Relaxed structures: I41/amd Sn(110) on Pmmn RuB2(100)

3 cells of Sn(110) on 2 of RuB2(100), with [1-1-3] along [01-1]; the film is strained by −2.2% and −2.8% in the plane and +2.1% along its normal. The learned potential PET-MAD placed the film on the substrate, for up to three pairs of terminations. DFT then relaxed up to 6 Å on each side of the interface, with the rest of the substrate held and the rest of the film rigid, and the same atoms of each slab alone.

The interface (32 B, 16 Ru and 18 Sn atoms), relaxed in r2SCAN+rVV10:
66
Lattice="4.0377 4.6449 0 -4.0377 4.6449 0 0 0 35.84" pbc="T T F"
B -2.551 3.806 6.661
B 1.487 3.806 6.661
Ru -0.581 4.648 6.725
Ru 3.456 4.648 6.725
B -2.553 5.495 6.659
B 1.485 5.495 6.659
Ru 0.655 2.326 7.914
B -1.418 3.224 7.949
B 2.62 3.224 7.949
Ru 0.655 6.971 7.914
B -1.419 6.071 7.952
B 2.618 6.071 7.952
B -2.543 3.738 9.406
B 1.494 3.738 9.406
B -2.544 5.554 9.405
B 1.493 5.554 9.405
Ru -0.589 4.648 9.47
Ru 3.449 4.648 9.47
Ru 0.618 2.324 10.833
B -1.458 3.237 10.844
B 2.58 3.237 10.844
B -1.46 6.054 10.846
B 2.578 6.055 10.846
Ru 0.618 6.969 10.833
B -2.576 3.733 12.277
B 1.462 3.73 12.28
Ru -0.612 4.647 12.312
Ru 3.418 4.646 12.315
B -2.576 5.559 12.279
B 1.461 5.562 12.28
Ru 0.593 2.321 13.662
B -1.48 3.23 13.72
B 2.541 3.234 13.736
B -1.48 6.062 13.722
B 2.54 6.057 13.737
Ru 0.595 6.971 13.658
B -2.616 3.75 15.13
B -2.619 5.539 15.131
B 1.43 3.74 15.185
Ru -0.649 4.642 15.245
Ru 3.372 4.645 15.189
B 1.438 5.561 15.191
B -1.477 3.157 16.437
Ru 0.566 2.281 16.485
B -1.481 6.107 16.451
Ru 0.533 7.019 16.468
B 2.506 3.184 16.622
B 2.501 6.09 16.689
Sn -3.991 4.644 18.082
Sn 1.052 6.014 18.867
Sn 1.069 3.115 18.985
Sn -1.314 5.804 20.722
Sn -1.247 2.747 20.787
Sn 3.085 4.338 21.03
Sn 0.87 1.804 22.97
Sn 0.77 4.896 22.956
Sn 0.926 7.918 23.051
Sn -1.171 4.143 25.082
Sn 2.867 5.691 25.082
Sn -1.171 7.24 25.082
Sn 0.85 3.357 27.25
Sn -3.188 4.905 27.25
Sn 0.85 6.454 27.25
Sn -1.17 2.587 29.295
Sn 2.867 4.136 29.295
Sn -1.17 5.684 29.295

The slab of Pmmn RuB2(100) alone (32 B and 16 Ru atoms), relaxed in r2SCAN+rVV10:
48
Lattice="4.0377 4.6449 0 -4.0377 4.6449 0 0 0 23.04" pbc="T T F"
B -2.551 3.806 6.622
B 1.487 3.806 6.622
B -2.553 5.495 6.619
B 1.485 5.495 6.619
Ru -0.581 4.648 6.685
Ru 3.456 4.648 6.685
Ru 0.655 2.326 7.874
B -1.418 3.224 7.91
B 2.62 3.224 7.91
B -1.419 6.071 7.913
B 2.618 6.071 7.913
Ru 0.655 6.971 7.874
B -2.543 3.738 9.367
B 1.494 3.738 9.367
Ru -0.589 4.648 9.43
Ru 3.449 4.648 9.43
B -2.544 5.554 9.365
B 1.493 5.554 9.365
Ru 0.618 2.324 10.794
B -1.458 3.237 10.804
B 2.58 3.237 10.804
B -1.46 6.054 10.806
B 2.578 6.055 10.806
Ru 0.618 6.969 10.794
B -2.577 3.729 12.24
B 1.46 3.729 12.24
B -2.578 5.563 12.24
B 1.46 5.563 12.24
Ru -0.618 4.646 12.277
Ru 3.42 4.646 12.277
Ru 0.582 2.324 13.61
Ru 0.582 6.968 13.61
B -1.497 3.239 13.692
B 2.54 3.239 13.692
B -1.497 6.052 13.692
B 2.54 6.052 13.692
B -2.624 3.748 15.134
B 1.414 3.748 15.134
B -2.624 5.543 15.134
B 1.414 5.543 15.134
Ru -0.641 4.646 15.219
Ru 3.396 4.646 15.219
Ru 0.55 2.324 16.331
Ru 0.55 6.968 16.331
B -1.522 3.177 16.461
B 2.515 3.177 16.461
B -1.523 6.114 16.461
B 2.515 6.114 16.461

The strained slab of I41/amd Sn(110) alone (18 Sn atoms), relaxed in r2SCAN+rVV10:
18
Lattice="4.0377 4.6449 0 -4.0377 4.6449 0 0 0 24" pbc="T T F"
Sn 0.99 2.949 6.753
Sn -3.049 4.497 6.755
Sn 0.99 6.046 6.755
Sn -1.203 2.803 8.753
Sn 2.834 4.35 8.752
Sn -1.204 5.899 8.753
Sn 0.776 1.596 10.94
Sn 0.777 4.692 10.941
Sn 0.776 7.789 10.94
Sn -1.364 4.322 13.024
Sn 2.674 5.87 13.024
Sn -1.364 7.418 13.024
Sn 0.656 3.536 15.193
Sn -3.381 5.084 15.193
Sn 0.656 6.633 15.193
Sn -1.364 2.766 17.237
Sn 2.674 4.314 17.237
Sn -1.364 5.863 17.237
